Relaxed surfaces of Ti12CuLi7ClB32 (R3m)

Miller indices refer to the conventional cell with roughly a = 6.1 Å, c = 49.5 Å. A slab's termination, or an adsorbate's site, needn't be the most stable one. Unless it was free, the lattice is the bulk crystal's, which may come from another functional.

A (0001) slab (32 B, 1 Cl, 1 Cu, 7 Li and 12 Ti atoms), relaxed in r2SCAN with the first 24 atoms held:
53
Lattice="6.0583 0 0 -3.0291 5.2466 0 0 0 29.24" pbc="T T F"
Ti 3.029 1.749 12.339
Ti 0 1.751 12.342
Ti -1.512 4.371 12.342
Ti 1.512 4.371 12.342
B 0 0 13.945
B 3.029 0 13.942
B 1.514 0.874 13.943
B 4.544 0.874 13.943
B -1.515 2.623 13.942
B 1.515 2.623 13.942
B 0 3.498 13.944
B 3.029 3.498 13.943
Ti 3.029 1.749 15.549
Ti 0 1.749 15.551
Ti -1.514 4.372 15.551
Ti 1.514 4.372 15.551
B 0 0 17.157
B 1.514 0.874 17.16
B 4.545 0.874 17.16
B -1.513 2.624 17.16
B 1.513 2.624 17.16
B 0 3.498 17.157
B 3.029 3.499 17.16
B 0 5.245 17.16
Cl 0 0 7.469
Li 0 1.631 9.191
Li -1.616 4.431 9.191
Li 1.616 4.431 9.191
Li 3.029 1.749 9.293
B -1.513 2.624 10.725
B 1.513 2.624 10.725
B 0 3.498 10.708
B 0 5.244 10.725
B 0 0 10.811
B 1.515 0.875 10.761
B 4.543 0.875 10.761
B 3.029 3.497 10.761
Ti 0 1.749 18.784
Ti 3.029 1.749 18.758
Ti -1.515 4.372 18.784
Ti 1.515 4.372 18.784
B 0 0 20.356
B 1.505 0.869 20.353
B 4.553 0.869 20.353
B -1.505 2.629 20.352
B 1.505 2.629 20.352
B 0 3.498 20.355
B 3.029 3.509 20.353
B 0 5.235 20.352
Cu 3.029 1.749 21.564
Li 0 1.749 21.822
Li -1.515 4.372 21.822
Li 1.515 4.372 21.822

A (10-17) slab (96 B, 3 Cl, 3 Cu, 21 Li and 36 Ti atoms), relaxed in r2SCAN with the first 53 atoms held:
159
Lattice="6.0583 0 0 -3.0291 20.5148 0 0 0 26.5173" pbc="T T F"
B 3.029 17.333 11.577
B 0 17.353 11.56
Li -1.463 15.613 11.73
Li 1.463 15.613 11.73
B 1.514 0.962 11.765
B 4.544 0.962 11.765
B 0 5.108 11.95
B 3.029 5.106 11.952
Ti 0 19.668 12.021
Ti 3.029 19.668 12.017
Ti 1.515 3.296 12.209
Ti 4.544 3.296 12.209
B 1.527 9.247 12.15
B 4.532 9.247 12.15
Cl 0 13.577 12.191
B -1.516 17.859 12.275
B 1.516 17.859 12.275
Ti 0 7.425 12.407
Ti 3.029 7.45 12.392
B 0 1.485 12.466
B 3.029 1.483 12.467
B 1.516 5.629 12.652
B 4.542 5.629 12.652
Li -1.457 11.533 12.663
Li 1.457 11.533 12.663
B 3.029 9.771 12.842
B 0 9.758 12.868
B -1.516 18.92 13.667
B 1.516 18.92 13.667
Li 0 17.268 13.805
B 0 2.527 13.87
B 3.029 2.528 13.87
Li 3.029 17.232 13.907
Ti 1.517 0.721 14.125
Ti 4.542 0.721 14.125
B 1.516 6.674 14.056
B 4.543 6.674 14.056
B 3.029 10.8 14.239
Ti 0 4.859 14.315
Ti 3.029 4.861 14.314
B 0 10.774 14.276
B 3.029 19.468 14.348
B 0 19.426 14.382
Ti 1.517 9.013 14.493
Ti 4.541 9.013 14.493
B 1.514 3.048 14.573
B 4.544 3.048 14.573
Li 0 13.039 14.688
B 0 7.196 14.759
B 3.029 7.193 14.759
Cu 3.029 12.802 14.947
B -1.503 11.312 14.957
B 1.503 11.312 14.957
Li -1.595 12.567 7.442
Li 1.595 12.567 7.442
B 0 14.224 7.59
B 3.029 14.351 7.564
B -1.512 18.288 7.641
B 1.512 18.288 7.641
B 0 1.888 7.827
B 3.029 1.888 7.828
Ti 0 16.608 7.844
Ti 3.029 16.641 7.845
Cl 3.029 10.665 7.946
B -1.513 14.76 7.917
B 1.513 14.76 7.917
Ti 1.516 0.216 8.036
Ti 4.542 0.216 8.036
B 1.515 5.946 8.06
B 4.543 5.946 8.06
B 0 18.884 8.144
B 3.029 18.884 8.147
Ti 0 4.324 8.203
Ti 3.029 4.323 8.205
B 1.514 2.481 8.341
B 4.544 2.481 8.341
Li 1.556 8.316 8.413
Li 4.502 8.316 8.413
B 3.029 6.546 8.624
B 0 6.557 8.602
B -1.514 15.855 9.425
B 1.514 15.855 9.425
B 0 19.941 9.626
B 3.029 19.942 9.626
Li 3.029 14.139 9.684
B 1.514 3.539 9.823
B 4.544 3.539 9.823
Li 0 14.113 9.81
Ti -1.516 18.151 9.947
Ti 1.516 18.151 9.947
B 3.029 7.645 10.019
B 0 7.661 9.992
Ti 0 1.735 10.14
Ti 3.029 1.733 10.141
B 0 16.362 10.126
B 3.029 16.306 10.165
Ti 1.516 5.872 10.321
Ti 4.542 5.872 10.321
B -1.514 20.448 10.345
B 1.514 20.448 10.345
Li 3.029 9.907 10.436
B 0 4.061 10.534
B 3.029 4.061 10.536
B 1.528 8.181 10.722
B 4.53 8.181 10.722
Cu 0 9.655 10.738
B 0 20.461 15.807
B 3.029 20.481 15.791
Li -1.571 18.753 15.948
Li 1.571 18.753 15.948
B 1.515 4.1 15.985
B 4.543 4.1 15.985
Ti 0 2.288 16.194
Ti 3.029 2.287 16.195
B 0 8.219 16.179
B 3.029 8.22 16.177
Ti 1.515 6.424 16.38
Ti 4.543 6.424 16.38
B -1.505 12.349 16.382
B 1.505 12.349 16.382
Cl 3.029 16.651 16.368
B 1.514 0.478 16.514
B 4.544 0.478 16.514
Ti 0 10.528 16.567
Ti 3.029 10.508 16.584
B 0 4.622 16.695
B 3.029 4.621 16.695
Li -1.621 14.649 16.812
Li 1.621 14.649 16.812
B 1.514 8.728 16.895
B 4.545 8.728 16.895
B 0 12.816 17.111
B 3.029 12.803 17.135
B 1.514 1.618 17.897
B 4.544 1.618 17.897
Li 0 20.474 18.097
Li 3.029 20.489 18.087
B 0 5.681 18.172
B 3.029 5.68 18.176
Ti 1.515 3.845 18.315
Ti 4.543 3.845 18.315
B 0 2.231 18.45
B 1.513 9.776 18.386
B 4.545 9.776 18.386
B 3.029 2.228 18.45
Ti 0 7.946 18.487
Ti 3.029 7.944 18.482
B 3.029 13.848 18.647
B 1.515 6.272 18.688
B 4.544 6.272 18.688
Ti -1.524 12.061 18.676
Ti 1.524 12.061 18.676
B 0 13.761 18.655
B 0 10.374 18.884
B 3.029 10.38 18.888
B -1.518 14.393 19.025
B 1.518 14.393 19.025
Li 3.029 16.062 19.08
Cu 0 15.694 19.199

A (01-18) slab (96 B, 3 Cl, 3 Cu, 21 Li and 36 Ti atoms), relaxed in r2SCAN with the first 53 atoms held:
159
Lattice="6.0583 0 0 0 21.6041 0 0 0 25.5846" pbc="T T F"
B 3.029 5.473 11.348
B 0 5.494 11.363
B 1.514 9.62 11.43
B 4.544 9.62 11.43
B 0 13.768 11.512
B 3.029 13.771 11.513
B 1.527 17.904 11.594
B 4.532 17.904 11.594
Ti 1.517 7.266 11.726
Ti 4.542 7.266 11.726
Cu 0 19.377 11.689
Cl 3.029 0.632 11.824
Li 3.029 3.181 11.773
Li 0 3.288 11.786
Ti 0 11.411 11.804
Ti 3.029 11.41 11.803
Ti 1.517 15.569 11.893
Ti 4.541 15.569 11.893
Li 3.029 19.682 11.861
B 1.516 4.912 12.017
B 4.542 4.912 12.017
B 0 9.055 12.097
B 3.029 9.053 12.095
B 1.513 13.204 12.179
B 4.545 13.204 12.179
B 0 17.32 12.253
B 3.029 17.348 12.259
B 1.516 3.794 13.364
B 4.542 3.794 13.364
B 0 7.922 13.428
B 3.029 7.922 13.429
B 1.514 12.071 13.513
B 4.545 12.071 13.513
B 0 16.177 13.559
B 3.029 16.219 13.577
Li 1.566 1.54 13.704
Li 4.492 1.54 13.704
Ti 0 5.566 13.722
Ti 3.029 5.57 13.722
Ti 1.515 9.713 13.803
Ti 4.544 9.713 13.803
Ti 3.029 13.846 13.874
Ti 0 13.867 13.895
Li 1.457 17.919 13.936
Li 4.601 17.919 13.936
B 0 3.211 14.018
B 3.029 3.253 14.052
B 1.514 7.354 14.094
B 4.544 7.354 14.094
B 0 11.502 14.177
B 3.029 11.503 14.18
B 1.503 15.634 14.237
B 4.555 15.634 14.237
Li 0 1.409 7.54
B 0 9.041 7.505
B 3.029 9.045 7.508
B 1.514 13.106 7.53
B 4.544 13.106 7.53
Cu 3.029 0.939 7.597
B 0 17.228 7.598
B 3.029 17.219 7.604
Li 0 6.66 7.738
Li 3.029 6.765 7.722
Ti 1.514 10.652 7.745
Ti 4.544 10.652 7.745
Ti 0 14.764 7.844
Ti 3.029 14.765 7.84
B 1.515 21.258 7.764
B 4.543 21.258 7.764
Ti 1.503 18.897 7.929
Ti 4.556 18.897 7.929
B 1.512 8.399 8.02
B 4.546 8.399 8.02
B 0 12.482 8.001
B 3.029 12.482 8.004
Cl 0 3.751 8.085
B 1.517 16.594 8.058
B 4.542 16.594 8.058
B 3.029 20.588 8.084
B 0 20.743 8.133
B 1.513 7.191 9.337
B 4.545 7.191 9.337
B 0 11.328 9.411
B 3.029 11.328 9.411
B 1.515 15.442 9.479
B 4.544 15.442 9.479
B 3.029 19.489 9.519
B 0 19.55 9.53
Li 1.433 4.913 9.669
Li 4.625 4.913 9.669
Ti 0 8.971 9.764
Ti 3.029 8.966 9.763
Ti 1.514 13.107 9.843
Ti 4.545 13.107 9.843
Ti 0 17.204 9.907
Ti 3.029 17.209 9.933
B 0 6.648 10.034
B 3.029 6.601 9.995
Li 1.557 21.279 10.024
Li 4.501 21.279 10.024
B 1.515 10.761 10.087
B 4.543 10.761 10.087
B 0 14.886 10.163
B 3.029 14.886 10.162
B 1.524 19 10.221
B 4.534 19 10.221
B 0 2.101 15.366
B 3.029 2.117 15.379
B 1.515 6.239 15.445
B 4.543 6.239 15.445
B 0 10.367 15.522
B 3.029 10.366 15.523
B 1.5 14.495 15.605
B 4.558 14.495 15.605
Ti 1.513 3.921 15.696
Ti 4.545 3.921 15.696
Cu 3.029 15.962 15.693
Li 0 21.402 15.689
Li 3.029 21.512 15.708
Ti 0 8.02 15.763
Ti 3.029 8.022 15.765
Ti 1.512 12.159 15.855
Ti 4.546 12.159 15.855
Li 0 16.251 15.869
B 1.511 1.59 16.068
B 4.547 1.59 16.068
B 0 5.689 16.127
B 3.029 5.691 16.13
Cl 0 18.759 16.066
B 1.515 9.8 16.198
B 4.543 9.8 16.198
B 0 13.933 16.294
B 3.029 13.91 16.282
B 3.029 4.545 17.534
B 0 4.552 17.543
B 1.514 0.455 17.552
B 4.544 0.455 17.552
B 1.515 8.649 17.61
B 4.544 8.649 17.61
B 0 12.723 17.607
B 3.029 12.714 17.604
Ti 0 2.301 17.697
Ti 3.029 2.258 17.698
Li 1.458 19.863 17.699
Li 4.601 19.863 17.699
Ti 1.515 6.372 17.766
Ti 4.543 6.372 17.766
B 0 0.017 17.877
Ti 0 10.47 17.865
Ti 3.029 10.468 17.863
Li 1.529 14.374 17.876
Li 4.529 14.374 17.876
B 3.029 21.501 17.85
B 1.517 3.923 18.005
B 4.541 3.923 18.005
B 0 8.025 18.083
B 3.029 8.027 18.085
B 1.515 12.075 18.117
B 4.544 12.075 18.117

A (0 1 -1 11) slab (96 B, 3 Cl, 3 Cu, 21 Li and 36 Ti atoms), relaxed in r2SCAN with the first 73 atoms held:
159
Lattice="6.0583 0 0 3.0291 25.3194 0 0 0 27.9783" pbc="T T F"
B 4.542 16.283 11.628
B 7.575 16.283 11.628
Ti 4.542 18.654 11.712
Ti 7.575 18.654 11.712
B 4.544 21.025 11.791
B 7.572 21.025 11.791
B 1.503 5.187 12.102
B 4.555 5.187 12.102
Li 1.457 7.491 12.165
Li 4.601 7.491 12.165
B 3.029 20.36 12.359
B 6.058 20.362 12.361
Ti 3.029 22.733 12.442
Ti 6.058 22.735 12.444
B 3.029 25.111 12.529
B 6.058 25.108 12.527
Li 1.566 12.687 12.761
Li 4.492 12.687 12.761
B 4.542 14.966 12.782
B 7.575 14.966 12.782
B 4.545 24.446 13.097
B 7.571 24.446 13.097
Ti 1.512 1.506 13.188
Ti 4.546 1.506 13.188
B 1.502 3.86 13.261
B 4.556 3.86 13.261
B 6.058 14.288 13.336
B 3.029 14.324 13.375
Ti 3.029 16.664 13.415
Ti 6.058 16.66 13.415
B 3.029 19.033 13.497
B 6.058 19.033 13.496
Cu 3.029 5.299 13.588
B 3.029 3.179 13.82
B 6.058 3.205 13.831
Li 6.058 5.574 13.806
B 4.544 18.367 14.064
B 7.573 18.367 14.064
Ti 4.544 20.742 14.15
Ti 7.573 20.742 14.15
Cl 6.058 8.101 14.172
B 4.545 23.116 14.236
B 7.572 23.116 14.236
Li 6.058 10.626 14.525
B 3.029 12.975 14.486
B 6.058 12.957 14.467
Li 3.029 10.73 14.554
B 6.058 22.45 14.801
B 3.029 22.45 14.805
B 3.029 1.844 14.93
Ti 3.029 24.813 14.872
Ti 6.058 24.83 14.896
B 6.058 1.883 14.953
B 1.513 12.297 15.039
B 4.546 12.297 15.039
Ti 4.546 14.668 15.123
Ti 7.571 14.668 15.123
B 4.543 17.039 15.203
B 7.573 17.039 15.203
B 1.526 1.201 15.513
B 4.532 1.201 15.513
Li 1.572 3.505 15.576
Li 4.486 3.505 15.576
B 3.029 16.375 15.772
B 6.058 16.374 15.77
Ti 3.029 18.749 15.855
Ti 6.058 18.747 15.854
B 3.029 21.121 15.939
B 6.058 21.124 15.94
Li 1.463 8.701 16.172
Li 4.595 8.701 16.172
B 1.513 10.98 16.193
B 4.545 10.98 16.193
Cl 6.058 16.184 7.409
Li 6.058 18.581 7.66
Li 3.029 18.762 7.663
B 3.029 21.063 7.832
B 6.058 21.062 7.828
B 4.547 20.349 8.238
B 7.57 20.349 8.238
Ti 4.545 22.613 8.311
Ti 7.571 22.613 8.311
B 4.544 25.067 8.491
B 7.573 25.067 8.491
B 3.029 24.372 8.856
B 6.058 24.374 8.858
Ti 3.029 1.327 9.059
Ti 6.058 1.327 9.06
B 6.058 3.747 9.196
B 3.029 3.758 9.192
Li 4.647 16.671 9.26
Li 7.47 16.671 9.26
B 4.545 18.965 9.355
B 7.572 18.965 9.355
B 1.513 3.081 9.568
B 4.546 3.081 9.568
Ti 1.517 5.309 9.752
Ti 4.542 5.309 9.752
B 3.029 18.268 9.898
B 1.515 7.598 9.995
B 4.543 7.598 9.995
B 6.058 18.327 9.966
Ti 3.029 20.639 10.046
Ti 6.058 20.645 10.047
B 3.029 23.024 10.067
B 6.058 23.024 10.068
B 6.058 7.197 10.235
B 3.029 7.23 10.284
B 4.543 22.359 10.646
B 7.573 22.359 10.646
B 1.515 1.75 10.793
B 4.543 1.75 10.793
Ti 4.544 24.713 10.772
Ti 7.573 24.713 10.772
Cl 3.029 12.079 10.954
B 3.029 16.932 11.036
Li 3.029 14.501 11.096
Li 6.058 14.695 11.104
B 6.058 16.966 11.078
B 3.029 1.098 11.375
B 6.058 1.099 11.374
Ti 3.029 3.444 11.489
Ti 6.058 3.452 11.517
B 3.029 5.829 11.485
B 6.058 5.802 11.46
B 3.029 10.365 16.524
B 4.543 20.437 16.514
B 7.573 20.437 16.514
B 6.058 10.463 16.571
Ti 4.541 22.822 16.612
Ti 7.575 22.822 16.612
B 4.55 25.17 16.667
B 7.566 25.17 16.667
Ti 3.029 12.721 16.788
Ti 6.058 12.752 16.788
Cu 6.058 1.307 17.009
B 3.029 15.012 16.998
B 6.058 15.015 17.004
Li 3.029 1.464 17.203
B 6.058 24.513 17.238
B 3.029 24.494 17.251
B 4.541 14.31 17.37
B 7.575 14.31 17.37
Ti 4.543 16.789 17.527
Ti 7.573 16.789 17.527
B 4.544 19.073 17.732
B 7.573 19.073 17.732
B 3.029 18.386 18.124
B 6.058 18.384 18.124
Ti 3.029 20.815 18.22
Ti 6.058 20.813 18.234
B 6.058 23.164 18.324
B 3.029 23.145 18.414
B 4.535 22.458 18.914
B 7.582 22.458 18.914
Li 4.541 24.761 18.916
Li 7.576 24.761 18.916
Cu 6.058 22.561 20.278
Li 3.029 22.537 20.612

A (01-15) slab (96 B, 3 Cl, 3 Cu, 21 Li and 36 Ti atoms), relaxed in r2SCAN with the first 73 atoms held:
159
Lattice="6.0583 0 0 3.0291 18.6401 0 0 0 29.5373" pbc="T T F"
Cu 6.058 5.295 11.76
Li 3.029 5.63 11.863
B 1.527 3.836 11.983
B 4.532 3.836 11.983
B 4.542 11.535 12.106
B 7.575 11.535 12.106
Ti 3.029 13.346 12.074
Ti 6.058 13.343 12.075
B 4.544 15.169 12.055
B 7.573 15.169 12.055
Ti 1.517 1.619 12.777
Ti 4.541 1.619 12.777
B 3.029 3.435 12.753
B 6.058 3.407 12.752
B 3.029 18.418 12.791
B 6.058 18.422 12.791
Li 1.566 9.406 12.92
Li 4.492 9.406 12.92
B 6.058 11.106 12.869
B 3.029 11.155 12.893
B 4.543 14.349 13.6
B 7.573 14.349 13.6
Ti 3.029 16.18 13.582
Ti 6.058 16.177 13.581
B 4.542 18.011 13.563
B 7.574 18.011 13.563
B 3.029 2.615 14.282
B 6.058 2.57 14.274
Li 1.457 4.352 14.268
Li 4.601 4.352 14.268
B 3.029 10.306 14.42
B 6.058 10.281 14.409
Ti 4.546 12.114 14.394
Ti 7.571 12.114 14.394
B 3.029 13.94 14.373
B 6.058 13.938 14.371
Ti 3.029 0.362 15.081
Ti 6.058 0.386 15.097
B 1.503 2.185 15.052
B 4.555 2.185 15.052
B 4.543 17.19 15.109
B 7.574 17.19 15.109
B 4.546 9.877 15.183
B 7.571 9.877 15.183
Li 6.058 8.133 15.316
Li 3.029 8.241 15.306
Cl 6.058 5.655 15.912
B 3.029 13.119 15.916
B 6.058 13.12 15.917
Ti 4.544 14.949 15.898
Ti 7.573 14.949 15.898
B 3.029 16.777 15.879
B 6.058 16.779 15.882
Cu 3.029 2.833 16.394
Li 6.058 3.169 16.497
B 1.502 1.375 16.617
B 4.556 1.375 16.617
B 1.513 9.074 16.739
B 4.545 9.074 16.739
Ti 3.029 10.882 16.708
Ti 6.058 10.885 16.707
B 4.544 12.708 16.688
B 7.573 12.708 16.688
B 3.029 0.945 17.386
B 6.058 0.974 17.386
B 3.029 15.96 17.424
B 6.058 15.957 17.424
Ti 4.541 17.798 17.41
Ti 7.575 17.798 17.41
B 3.029 8.645 17.503
B 6.058 8.693 17.526
Li 1.463 6.945 17.554
Li 4.595 6.945 17.554
B 1.515 6.159 7.64
B 4.543 6.159 7.64
B 3.029 5.856 7.982
B 6.058 5.919 8.022
B 3.029 2.244 8.233
B 6.058 2.255 8.222
Ti 1.512 3.906 8.178
Ti 4.546 3.906 8.178
B 1.517 1.759 8.821
B 4.542 1.759 8.821
B 4.544 16.902 9.047
B 7.573 16.902 9.047
Ti 3.029 18.582 9
Ti 6.058 18.581 9
B 3.029 4.976 9.595
B 6.058 5.01 9.611
B 3.029 16.39 9.64
B 6.058 16.39 9.641
Li 1.553 6.817 9.772
Li 4.505 6.817 9.772
Ti 4.542 14.556 9.776
Ti 7.574 14.556 9.776
B 3.029 12.924 9.875
B 6.058 12.928 9.877
B 1.526 4.612 10.397
B 4.532 4.612 10.397
B 1.514 0.969 10.456
B 4.544 0.969 10.456
Ti 3.029 2.811 10.504
Ti 6.058 2.792 10.478
B 4.542 12.412 10.53
B 7.575 12.412 10.53
Li 3.029 10.679 10.636
Li 6.058 10.767 10.611
Cl 3.029 8.185 11.118
B 3.029 0.575 11.237
B 6.058 0.575 11.238
B 3.029 15.577 11.264
B 6.058 15.576 11.262
Ti 4.543 17.407 11.302
Ti 7.573 17.407 11.302
B 4.544 11.906 18.247
B 7.572 11.906 18.247
Ti 3.029 13.72 18.172
Ti 6.058 13.723 18.175
B 4.546 15.542 18.204
B 7.571 15.542 18.204
Li 1.524 1.86 18.847
Li 4.534 1.86 18.847
B 6.058 0.123 18.891
B 3.029 0.126 18.973
Ti 4.541 9.695 18.991
Ti 7.575 9.695 18.991
B 3.029 11.517 19.033
B 6.058 11.517 19.034
B 3.029 7.852 19.051
B 6.058 7.863 19.06
Ti 3.029 16.535 19.663
Ti 6.058 16.54 19.666
B 4.555 18.308 19.677
B 7.562 18.308 19.677
Li 3.029 5.684 19.755
Li 6.058 5.727 19.829
B 1.518 7.484 19.837
B 4.54 7.484 19.837
B 4.544 14.725 19.824
B 7.573 14.725 19.824
B 3.029 14.234 20.436
B 6.058 14.239 20.438
Ti 4.546 12.542 20.485
Ti 7.571 12.542 20.485
B 6.058 10.693 20.648
B 3.029 10.703 20.659
Cu 6.058 0.196 20.946
B 4.547 10.185 21.243
B 7.57 10.185 21.243
Li 3.029 0.626 21.27
Ti 3.029 8.537 21.284
Ti 6.058 8.483 21.284
B 1.509 6.654 21.508
B 4.549 6.654 21.508
B 3.029 6.311 21.858
B 6.058 6.203 21.952
Li 1.575 4.55 22.32
Li 4.483 4.55 22.32
Cl 3.029 2.72 22.367

A (11-23) slab (128 B, 4 Cl, 4 Cu, 28 Li and 48 Ti atoms), relaxed in r2SCAN with the first 82 atoms held:
212
Lattice="10.4932 0 0 -1.7489 16.7381 0 0 0 27.4636" pbc="T T F"
Cl 1.749 6.48 11.524
Ti 0.874 14.82 11.519
Ti 6.121 14.82 11.519
B -0.873 16.402 11.808
B 2.623 16.403 11.811
B 4.373 16.402 11.811
B 7.869 16.403 11.809
Li 3.438 8.358 11.87
Li 8.744 8.446 11.886
Ti 2.625 1.253 12.105
Ti 7.871 1.254 12.1
B 0.002 9.831 12.141
B 5.247 9.805 12.136
B 6.993 9.811 12.137
B 1.749 9.864 12.147
B 0.881 2.798 12.375
B 4.365 2.811 12.401
B 6.128 2.794 12.397
B 9.612 2.816 12.377
Ti 3.5 11.39 12.427
Ti 8.744 11.387 12.427
Li 2.59 4.327 12.609
Li 7.837 4.306 12.722
B 0.001 12.965 12.717
B 1.749 12.966 12.717
B 5.247 12.966 12.717
B 6.996 12.964 12.717
Ti 3.498 14.546 13.008
Ti 8.744 14.544 13.008
Li 0.904 8.093 13.308
B 0.001 16.129 13.299
B 1.749 16.125 13.299
B 5.247 16.126 13.299
B 6.994 16.128 13.299
Li 6.151 8.074 13.41
Ti 0 0.951 13.587
Ti 5.244 0.98 13.592
B -0.873 9.537 13.628
B 4.373 9.537 13.625
B 2.622 9.557 13.628
B 7.869 9.557 13.632
B 1.763 2.54 13.879
B 3.498 2.546 13.88
B 6.995 2.497 13.871
B 8.731 2.521 13.876
Ti 0.873 11.115 13.919
Ti 6.12 11.116 13.915
Cu 0 3.703 14.093
Li 5.313 4.042 14.155
B -0.875 12.69 14.206
B 2.623 12.691 14.206
B 4.372 12.69 14.207
B 7.87 12.691 14.207
Cl 6.995 5.932 14.503
Ti 0.874 14.272 14.498
Ti 6.121 14.272 14.498
Li 8.685 7.81 14.849
B -0.873 15.854 14.79
B 2.623 15.855 14.788
B 4.373 15.854 14.787
B 7.869 15.854 14.79
Li 3.498 7.898 14.865
Ti 2.625 0.706 15.079
Ti 7.871 0.705 15.084
B 0 9.257 15.115
B 1.747 9.263 15.116
B 5.249 9.283 15.12
B 6.995 9.316 15.126
B 0.881 2.245 15.376
B 6.128 2.249 15.354
B 4.365 2.268 15.357
B 9.612 2.263 15.38
Ti 3.498 10.839 15.406
Ti 8.747 10.841 15.407
Li 7.837 3.778 15.588
Li 2.59 3.758 15.702
B 0 12.418 15.697
B 1.749 12.416 15.696
B 5.247 12.417 15.696
B 6.995 12.418 15.697
Ti 3.498 13.996 15.987
Ti 8.744 13.998 15.987
Li 0.867 9.517 7.167
Li 6.225 9.185 7.405
B 2.718 10.643 7.757
B 4.276 10.613 7.79
B -0.966 10.654 7.766
B 7.976 10.664 7.799
Ti 0.877 12.339 7.971
Ti 6.123 12.34 7.978
B -0.899 13.811 8.275
B 2.651 13.803 8.272
B 4.35 13.809 8.276
B 7.892 13.815 8.276
Ti 0.878 15.384 8.531
Ti 6.117 15.385 8.532
Cl 7.184 7.021 8.807
B 0.85 0.205 8.851
B 4.394 0.197 8.854
B 6.097 0.205 8.857
B 9.639 0.206 8.851
Li 8.68 8.867 8.912
Li 3.498 8.955 8.939
Ti 2.623 1.694 9.099
Ti 7.862 1.689 9.103
B 0.014 10.379 9.114
B 1.737 10.38 9.114
B 5.268 10.403 9.117
B 6.99 10.459 9.13
Li 7.768 4.8 9.384
B 0.791 3.343 9.519
B 4.45 3.322 9.455
B 6.024 3.295 9.453
Ti 3.499 11.979 9.474
Ti 8.751 11.993 9.475
B 9.734 3.392 9.555
Li 2.62 4.756 9.633
B 0.004 13.541 9.726
B 1.75 13.535 9.725
B 5.249 13.536 9.728
B 6.993 13.544 9.73
Ti 3.498 15.105 10.012
Ti 8.745 15.11 10.01
Li 6.189 8.627 10.296
B 0.001 16.672 10.305
B 1.744 16.67 10.308
B 5.249 16.67 10.309
B 6.992 16.675 10.306
Li 0.902 8.655 10.415
Ti -0.004 1.486 10.617
Ti 5.244 1.452 10.625
B -0.88 10.097 10.639
B 2.631 10.113 10.647
B 4.368 10.092 10.644
B 7.881 10.134 10.651
B 3.481 3.061 10.844
B 7.009 3.094 10.84
B 8.722 3.12 10.849
B 1.763 3.044 10.851
Ti 0.876 11.678 10.92
Ti 6.12 11.677 10.926
Cu 5.24 4.234 11.181
B -0.869 13.253 11.23
B 2.62 13.251 11.229
B 4.376 13.253 11.23
B 7.866 13.256 11.231
Li 0.084 4.609 11.257
Li 6.163 7.519 16.248
B -0.002 15.568 16.279
B 1.752 15.567 16.278
B 5.244 15.567 16.279
B 6.997 15.568 16.28
Li 0.921 7.48 16.394
Ti -0.001 0.413 16.581
Ti 5.247 0.381 16.579
B -0.885 8.995 16.651
B 2.63 9.029 16.651
B 4.352 8.986 16.65
B 7.883 9.013 16.653
B 1.758 1.936 16.864
B 3.482 1.952 16.865
B 7.014 1.97 16.866
B 8.742 1.99 16.876
Ti 0.868 10.621 16.866
Ti 6.12 10.605 16.882
Cu 5.254 3.099 17.098
Li 0.094 3.483 17.142
B 4.368 12.147 17.198
B -0.879 12.151 17.198
B 2.626 12.151 17.2
B 7.87 12.151 17.196
Cl 1.963 5.396 17.332
Ti 0.876 13.721 17.494
Ti 6.118 13.72 17.494
B -0.877 15.277 17.775
B 2.625 15.284 17.785
B 4.371 15.283 17.785
B 7.872 15.278 17.776
Ti 2.613 0.104 18.05
Ti 7.883 0.113 18.048
Li 3.381 7.32 18.003
B 5.344 8.715 17.97
B 6.903 8.737 18
B 0.098 8.793 18.008
B 1.656 8.842 18.017
Li 8.764 7.505 18.145
B 0.882 1.661 18.36
B 4.376 1.667 18.41
B 6.116 1.658 18.414
B 9.62 1.678 18.362
Ti 3.496 10.394 18.405
Ti 8.741 10.412 18.409
Li 2.621 3.267 18.547
Li 7.836 3.148 18.605
B 0.024 11.885 18.65
B 1.723 11.886 18.651
B 5.271 11.891 18.652
B 6.969 11.878 18.65
Ti 3.498 13.443 18.981
Ti 8.743 13.437 18.97
B 0.021 15.01 19.232
B 1.72 15.013 19.237
B 5.276 15.012 19.235
B 6.973 15.011 19.231
Ti 8.743 16.438 19.542
Ti 3.498 16.5 19.549
B 3.411 1.428 19.755
B 7.08 1.408 19.766
B 1.842 1.497 19.818
B 8.654 1.477 19.831
Cu -0.001 2.213 20.187
Li 5.245 2.627 20.316
